Relaxed structures: Fm-3m SnTe(110) on Cmce BaSiN2(010)

3 cells of SnTe(110) on 2 of BaSiN2(010), with [1-1-2] along [001]; the film is strained by +2.0% and −2.4% in the plane and −0.3% along its normal. The learned potential PET-MAD placed the film on the substrate, for up to three pairs of terminations. DFT then relaxed up to 6 Å on each side of the interface, with the rest of the substrate held and the rest of the film rigid, and the same atoms of each slab alone.

The interface (32 Ba, 64 N, 32 Si, 30 Sn and 30 Te atoms), relaxed in r2SCAN+rVV10:
188
Lattice="0 7.5741 0 -11.1989 0 0 0 0 57.6" pbc="T T F"
Ba -8.394 0.371 6.886
Ba -2.795 0.371 6.886
Ba -11.195 3.434 6.879
Ba -5.595 3.434 6.879
N -5.6 0.67 7.594
N 0 0.67 7.594
N -8.398 3.132 7.595
N -2.798 3.132 7.595
N -9.798 5.685 7.681
N -6.998 5.688 7.678
N -4.199 5.685 7.681
N -1.398 5.688 7.678
Si -8.396 4.818 8.16
Si -2.797 4.818 8.16
Si -11.197 6.558 8.159
Si -5.598 6.558 8.159
Si -11.196 1.087 9.32
Si -5.597 1.087 9.32
Si -8.396 2.716 9.322
Si -2.796 2.716 9.322
N -9.796 1.901 9.883
N -6.998 1.9 9.884
N -4.196 1.901 9.883
N -1.398 1.9 9.884
N -8.396 4.391 9.893
N -2.797 4.391 9.893
N -11.197 6.987 9.89
N -5.598 6.987 9.89
Ba -11.198 4.317 10.616
Ba -5.598 4.317 10.616
Ba -8.395 7.06 10.613
Ba -2.796 7.06 10.613
Ba -5.599 0.492 12.562
Ba 0 0.492 12.562
Ba -8.399 3.295 12.562
Ba -2.8 3.295 12.562
N -8.399 0.611 13.278
N -2.8 0.611 13.278
N -5.599 3.176 13.278
N 0 3.176 13.278
N -9.799 5.681 13.327
N -6.999 5.681 13.327
N -4.2 5.681 13.327
N -1.4 5.681 13.327
Si -5.599 4.85 13.872
Si 0 4.85 13.872
Si -8.399 6.511 13.872
Si -2.8 6.511 13.872
Si -8.399 1.063 14.993
Si -2.8 1.063 14.993
Si -5.599 2.724 14.993
Si 0 2.724 14.993
N -9.799 1.893 15.538
N -6.999 1.893 15.538
N -4.2 1.893 15.538
N -1.4 1.893 15.538
N -5.599 4.398 15.587
N 0 4.398 15.587
N -8.399 6.963 15.587
N -2.8 6.963 15.587
Ba -8.399 4.279 16.303
Ba -2.8 4.279 16.303
Ba -5.599 7.082 16.303
Ba 0 7.082 16.303
Ba -8.399 0.492 18.247
Ba -2.8 0.492 18.247
Ba -5.599 3.295 18.247
Ba 0 3.295 18.247
N -5.599 0.611 18.963
N 0 0.611 18.963
N -8.399 3.176 18.963
N -2.8 3.176 18.963
N -9.799 5.681 19.013
N -6.999 5.681 19.013
N -4.2 5.681 19.013
N -1.4 5.681 19.013
Si -8.399 4.85 19.558
Si -2.8 4.85 19.558
Si -5.599 6.511 19.558
Si 0 6.511 19.558
Si -5.599 1.063 20.678
Si 0 1.063 20.678
Si -8.399 2.724 20.678
Si -2.8 2.724 20.678
N -9.799 1.893 21.223
N -6.999 1.893 21.223
N -4.2 1.893 21.223
N -1.4 1.893 21.223
N -8.399 4.398 21.273
N -2.8 4.398 21.273
N -5.599 6.963 21.273
N 0 6.963 21.273
Ba -5.599 4.279 21.988
Ba 0 4.279 21.988
Ba -8.399 7.082 21.988
Ba -2.8 7.082 21.988
Ba -5.602 0.517 23.938
Ba -2.798 3.246 23.949
Ba -8.406 3.264 23.947
Ba -0.004 0.507 23.958
N -2.797 0.555 24.628
N -5.625 3.192 24.624
N -7.002 5.691 24.643
N -4.203 5.659 24.605
N -1.401 5.651 24.644
N -8.419 0.592 24.663
N -11.182 3.186 24.671
N -9.804 5.673 24.688
Si -5.603 4.868 25.203
Si -0.006 4.859 25.248
Si -8.4 6.49 25.238
Si -2.807 6.452 25.211
Si -8.406 1.016 26.41
Si -2.809 0.989 26.363
Si -5.608 2.763 26.363
Si -0.008 2.751 26.411
N -7.003 1.895 26.837
N -4.21 1.874 26.781
N -1.415 1.869 26.81
N -9.806 1.885 26.88
N -5.582 4.443 26.912
N -2.829 6.885 26.922
N -0.034 4.426 26.97
N -8.376 6.913 26.951
Ba -2.856 4.075 27.747
Ba -8.37 4.194 27.707
Ba -5.585 7.186 27.681
Ba -0.032 7.183 27.729
Te -2.162 0.95 30.619
Sn -7.657 1.108 30.614
Te -5.902 3.455 30.583
Sn -0.1 3.583 30.617
Te -9.604 5.957 30.729
Sn -3.798 6.153 30.846
Te -9.597 2.174 32.699
Sn -3.993 2.233 32.69
Sn -7.632 4.701 32.719
Te -5.879 7.243 32.722
Sn -0.275 7.304 32.73
Te -2.097 4.68 32.755
Te -2.175 0.91 35.073
Sn -7.663 0.97 35.131
Te -5.881 3.414 35.083
Sn -0.167 3.508 35.146
Te -9.627 5.955 35.082
Sn -3.925 6.03 35.121
Te -9.611 2.156 37.264
Sn -4.011 2.156 37.264
Sn -7.744 4.681 37.264
Te -2.145 4.681 37.264
Te -5.878 7.205 37.264
Sn -0.278 7.205 37.264
Sn -7.744 0.894 39.499
Te -2.145 0.894 39.499
Te -5.878 3.418 39.499
Sn -0.278 3.418 39.499
Te -9.611 5.943 39.499
Sn -4.011 5.943 39.499
Te -9.611 2.156 41.733
Sn -4.011 2.156 41.733
Sn -7.744 4.681 41.733
Te -2.145 4.681 41.733
Te -5.878 7.205 41.733
Sn -0.278 7.205 41.733
Sn -7.744 0.894 43.968
Te -2.145 0.894 43.968
Te -5.878 3.418 43.968
Sn -0.278 3.418 43.968
Te -9.611 5.943 43.968
Sn -4.011 5.943 43.968
Te -9.611 2.156 46.202
Sn -4.011 2.156 46.202
Sn -7.744 4.681 46.202
Te -2.145 4.681 46.202
Te -5.878 7.205 46.202
Sn -0.278 7.205 46.202
Sn -7.747 0.9 48.64
Te -2.156 0.862 48.556
Te -5.889 3.386 48.556
Sn -0.281 3.424 48.64
Te -9.622 5.911 48.556
Sn -4.014 5.949 48.64
Sn -3.907 2.276 50.567
Sn -7.64 4.801 50.567
Sn -0.174 7.326 50.567
Te -9.663 2.114 50.668
Te -2.197 4.638 50.668
Te -5.93 7.163 50.668

The strained slab of Fm-3m SnTe(110) alone (30 Sn and 30 Te atoms), relaxed in r2SCAN+rVV10:
60
Lattice="0 7.5741 0 -11.1989 0 0 0 0 33.6" pbc="T T F"
Te -2.158 0.913 6.778
Te -5.891 3.438 6.78
Te -9.625 5.963 6.777
Sn -7.604 1.054 6.907
Sn -0.137 3.578 6.905
Sn -3.872 6.104 6.91
Sn -3.973 2.221 8.795
Sn -7.706 4.747 8.794
Sn -0.242 7.273 8.796
Te -9.578 2.178 8.905
Te -2.113 4.703 8.905
Te -5.846 7.228 8.905
Te -2.138 0.922 11.263
Sn -7.648 0.994 11.305
Te -5.869 3.446 11.261
Sn -0.183 3.518 11.305
Te -9.603 5.971 11.26
Sn -3.916 6.044 11.305
Te -9.569 2.205 13.419
Sn -3.969 2.205 13.419
Sn -7.702 4.73 13.419
Te -2.103 4.73 13.419
Te -5.836 7.254 13.419
Sn -0.236 7.254 13.419
Sn -7.702 0.943 15.653
Te -2.103 0.943 15.653
Te -5.836 3.467 15.653
Sn -0.236 3.467 15.653
Te -9.569 5.992 15.653
Sn -3.969 5.992 15.653
Te -9.569 2.205 17.888
Sn -3.969 2.205 17.888
Sn -7.702 4.73 17.888
Te -2.103 4.73 17.888
Te -5.836 7.254 17.888
Sn -0.236 7.254 17.888
Sn -7.702 0.943 20.122
Te -2.103 0.943 20.122
Te -5.836 3.467 20.122
Sn -0.236 3.467 20.122
Te -9.569 5.992 20.122
Sn -3.969 5.992 20.122
Te -9.569 2.205 22.357
Sn -3.969 2.205 22.357
Sn -7.702 4.73 22.357
Te -2.103 4.73 22.357
Te -5.836 7.254 22.357
Sn -0.236 7.254 22.357
Te -2.114 0.911 24.711
Te -5.847 3.435 24.711
Te -9.58 5.96 24.711
Sn -7.705 0.949 24.795
Sn -0.24 3.473 24.795
Sn -3.973 5.998 24.795
Sn -3.865 2.325 26.722
Sn -7.598 4.85 26.722
Sn -0.132 7.375 26.722
Te -9.621 2.163 26.823
Te -2.155 4.687 26.823
Te -5.888 7.212 26.823
